Relaxed structures from a DFT study of B on Si's site next to Zn on Si's site in Si (Fd-3m)

They can include metastable forms, forms that only their symmetry keeps from distorting, and reference structures, such as a clean host or a free molecule. Many lattices were held, and may come from another functional. Learned potentials proposed many of the starting structures, and made any amorphous part.

A supercell with the defect (1 B, 62 Si and 1 Zn atoms, charge -1), relaxed in r2SCAN:
64
Lattice="10.8884 0 0 0 0 10.8885 0 -10.8885 0" pbc="T T T"
Si 6.008 -10.344 0.556
Si 3.518 -1.913 0.564
Si 0.684 -10.212 0.677
Si 3.415 -7.484 0.668
Si 8.824 -7.504 0.681
Si 6.142 -4.766 0.694
Si 0.701 -4.745 0.674
Si 8.863 -2.055 0.711
Si 4.766 -8.869 2.014
Si 10.203 -8.849 2.043
Si 2.046 -6.122 2.037
Si 4.767 -3.36 2.003
Si 2.066 -0.682 2.017
Si 7.451 -0.684 2.016
Si 7.479 -6.129 2.053
Si 10.225 -3.399 2.058
Si 3.407 -10.212 3.399
Si 8.827 -10.209 3.397
Si 0.68 -7.485 3.404
Si 6.136 -7.504 3.389
Si 8.842 -4.76 3.41
Si 3.407 -4.744 3.383
Si 0.694 -2.035 3.388
Si 6.121 -2.044 3.409
Si 2.025 -3.397 4.748
Si 2.042 -8.85 4.77
Si 7.477 -8.839 4.766
Si 4.76 -6.131 4.755
Si 10.202 -6.123 4.77
Si 7.482 -3.395 4.781
Si 4.765 -0.68 4.776
Si 10.217 -0.686 4.755
Si 0.688 -10.211 6.146
Si 6.141 -10.201 6.127
Si 3.404 -7.503 6.148
Si 8.836 -7.478 6.136
Si 0.672 -4.76 6.13
Si 6.096 -4.746 6.139
Si 3.373 -2.055 6.109
Si 8.837 -2.011 6.134
Si 4.765 -8.883 7.523
Si 10.207 -8.839 7.493
Si 2.032 -6.128 7.493
Si 7.474 -6.102 7.497
Si 4.698 -3.376 7.491
Si 10.189 -3.394 7.489
Si 2.068 -0.685 7.522
Si 7.481 -0.649 7.49
Si 8.843 -10.2 8.829
Si 0.694 -7.504 8.835
Si 3.39 -4.762 8.829
Zn 6.205 -2.125 8.768
Si 6.121 -7.486 8.85
Si 8.831 -4.746 8.875
Si 0.672 -2.043 8.851
Si 3.526 -10.343 8.964
Si 2.068 -8.869 10.207
Si 7.448 -8.882 10.208
Si 4.77 -6.102 10.2
Si 10.216 -6.132 10.21
Si 2.078 -3.359 10.203
Si 10.194 -0.678 10.207
Si 7.479 -3.377 10.276
B 4.503 -0.43 10.468

A supercell with the defect (1 B, 62 Si and 1 Zn atoms, charge -1), relaxed in HSE06:
64
Lattice="10.8884 0 0 0 0 10.8885 0 -10.8885 0" pbc="T T T"
Si 6.009 -10.336 0.564
Si 3.512 -1.915 0.571
Si 0.682 -10.213 0.679
Si 3.412 -7.483 0.67
Si 8.825 -7.503 0.681
Si 6.14 -4.77 0.698
Si 0.7 -4.745 0.675
Si 8.865 -2.055 0.713
Si 4.762 -8.868 2.015
Si 10.203 -8.849 2.042
Si 2.045 -6.121 2.038
Si 4.767 -3.361 2.004
Si 2.065 -0.68 2.019
Si 7.451 -0.685 2.017
Si 7.48 -6.131 2.053
Si 10.225 -3.399 2.057
Si 3.405 -10.212 3.402
Si 8.827 -10.21 3.397
Si 0.679 -7.486 3.405
Si 6.135 -7.505 3.388
Si 8.841 -4.76 3.411
Si 3.407 -4.745 3.384
Si 0.695 -2.037 3.387
Si 6.121 -2.045 3.41
Si 2.025 -3.398 4.747
Si 2.042 -8.849 4.77
Si 7.479 -8.837 4.762
Si 4.763 -6.133 4.752
Si 10.203 -6.122 4.769
Si 7.483 -3.395 4.782
Si 4.765 -0.679 4.776
Si 10.222 -0.686 4.751
Si 0.689 -10.212 6.146
Si 6.142 -10.197 6.123
Si 3.404 -7.503 6.148
Si 8.836 -7.477 6.135
Si 0.672 -4.76 6.13
Si 6.094 -4.749 6.137
Si 3.37 -2.054 6.107
Si 8.843 -2.009 6.128
Si 4.766 -8.882 7.523
Si 10.209 -8.838 7.491
Si 2.031 -6.13 7.492
Si 7.475 -6.102 7.496
Si 4.688 -3.387 7.481
Si 10.189 -3.394 7.488
Si 2.068 -0.686 7.522
Si 7.495 -0.636 7.476
Si 8.847 -10.196 8.83
Si 0.696 -7.506 8.836
Si 3.384 -4.766 8.83
Zn 6.219 -2.137 8.754
Si 6.121 -7.485 8.851
Si 8.834 -4.749 8.877
Si 0.67 -2.043 8.851
Si 3.519 -10.337 8.963
Si 2.067 -8.869 10.209
Si 7.449 -8.88 10.207
Si 4.769 -6.103 10.2
Si 10.22 -6.134 10.208
Si 2.077 -3.359 10.203
Si 10.194 -0.678 10.207
Si 7.489 -3.39 10.286
B 4.483 -0.407 10.489

A supercell with the defect (1 B, 62 Si and 1 Zn atoms, charge -1), relaxed in PBEsol:
64
Lattice="10.8884 0 0 0 0 10.8885 0 -10.8885 0" pbc="T T T"
Si 6.008 -10.38 0.531
Si 3.541 -1.908 0.541
Si 0.696 -10.218 0.669
Si 3.431 -7.494 0.654
Si 8.824 -7.512 0.675
Si 6.155 -4.755 0.679
Si 0.71 -4.748 0.669
Si 8.872 -2.065 0.707
Si 4.78 -8.878 2.005
Si 10.207 -8.853 2.039
Si 2.054 -6.133 2.029
Si 7.481 -6.13 2.047
Si 4.766 -3.361 1.992
Si 2.073 -0.696 2.01
Si 7.457 -0.683 2.012
Si 10.233 -3.404 2.061
Si 3.415 -10.218 3.387
Si 8.826 -10.207 3.397
Si 0.687 -7.49 3.398
Si 6.137 -7.5 3.392
Si 8.847 -4.765 3.406
Si 3.412 -4.746 3.373
Si 0.689 -2.026 3.393
Si 6.124 -2.048 3.402
Si 2.023 -3.401 4.739
Si 2.046 -8.854 4.766
Si 7.472 -8.84 4.771
Si 4.757 -6.117 4.768
Si 10.203 -6.127 4.77
Si 7.483 -3.398 4.781
Si 4.769 -0.681 4.775
Si 10.204 -0.683 4.767
Si 0.688 -10.21 6.146
Si 6.152 -10.22 6.138
Si 3.41 -7.512 6.148
Si 8.834 -7.477 6.136
Si 0.677 -4.764 6.126
Si 3.377 -2.063 6.1
Si 8.822 -2.013 6.147
Si 6.095 -4.722 6.158
Si 4.764 -8.897 7.524
Si 10.201 -8.841 7.497
Si 2.037 -6.129 7.491
Si 7.469 -6.096 7.501
Si 10.19 -3.395 7.487
Si 4.722 -3.317 7.53
Si 2.072 -0.684 7.517
Si 7.435 -0.704 7.536
Si 8.834 -10.218 8.818
Si 0.691 -7.5 8.834
Si 6.125 -7.497 8.849
Si 3.406 -4.755 8.815
Si 0.681 -2.048 8.848
Si 8.812 -4.721 8.874
Si 3.551 -10.377 8.965
Zn 6.003 -1.922 8.969
Si 2.077 -8.876 10.194
Si 7.449 -8.898 10.21
Si 4.78 -6.098 10.192
Si 10.201 -6.117 10.213
Si 2.091 -3.363 10.203
Si 10.196 -0.68 10.202
Si 7.441 -3.317 10.251
B 4.58 -0.518 10.391

A supercell with the defect (1 B, 62 Si and 1 Zn atoms, charge -1), relaxed in RPBE:
64
Lattice="10.8884 0 0 0 0 10.8885 0 -10.8885 0" pbc="T T T"
Si 6.011 -10.365 0.54
Si 3.531 -1.914 0.551
Si 0.692 -10.217 0.672
Si 3.425 -7.491 0.659
Si 8.825 -7.509 0.677
Si 6.148 -4.762 0.688
Si 0.706 -4.748 0.671
Si 8.871 -2.06 0.711
Si 4.776 -8.876 2.007
Si 10.207 -8.853 2.039
Si 2.052 -6.131 2.032
Si 4.766 -3.362 1.998
Si 2.071 -0.691 2.013
Si 7.456 -0.683 2.014
Si 7.481 -6.131 2.05
Si 10.231 -3.404 2.06
Si 3.412 -10.216 3.391
Si 8.827 -10.208 3.397
Si 0.684 -7.489 3.4
Si 6.136 -7.502 3.391
Si 8.844 -4.763 3.408
Si 3.41 -4.747 3.377
Si 0.692 -2.03 3.39
Si 6.123 -2.046 3.404
Si 2.023 -3.401 4.741
Si 2.045 -8.853 4.766
Si 7.476 -8.839 4.768
Si 4.759 -6.123 4.763
Si 10.203 -6.125 4.769
Si 7.483 -3.396 4.781
Si 4.768 -0.68 4.775
Si 10.21 -0.684 4.762
Si 0.688 -10.21 6.145
Si 6.149 -10.21 6.132
Si 3.408 -7.508 6.148
Si 8.835 -7.475 6.136
Si 0.675 -4.762 6.127
Si 3.372 -2.058 6.1
Si 8.829 -2.012 6.141
Si 6.095 -4.73 6.151
Si 4.765 -8.891 7.523
Si 10.205 -8.838 7.494
Si 2.034 -6.131 7.491
Si 7.471 -6.097 7.5
Si 10.189 -3.395 7.488
Si 4.703 -3.345 7.51
Si 2.069 -0.684 7.518
Si 7.459 -0.676 7.513
Si 8.841 -10.208 8.822
Si 0.693 -7.502 8.835
Si 6.123 -7.492 8.849
Si 3.396 -4.76 8.822
Si 0.677 -2.046 8.849
Si 8.82 -4.73 8.876
Zn 6.066 -1.985 8.906
Si 3.543 -10.364 8.962
Si 2.076 -8.875 10.197
Si 7.45 -8.891 10.208
Si 4.776 -6.1 10.195
Si 10.207 -6.124 10.212
Si 2.084 -3.363 10.204
Si 10.196 -0.679 10.203
Si 7.46 -3.346 10.27
B 4.549 -0.484 10.423
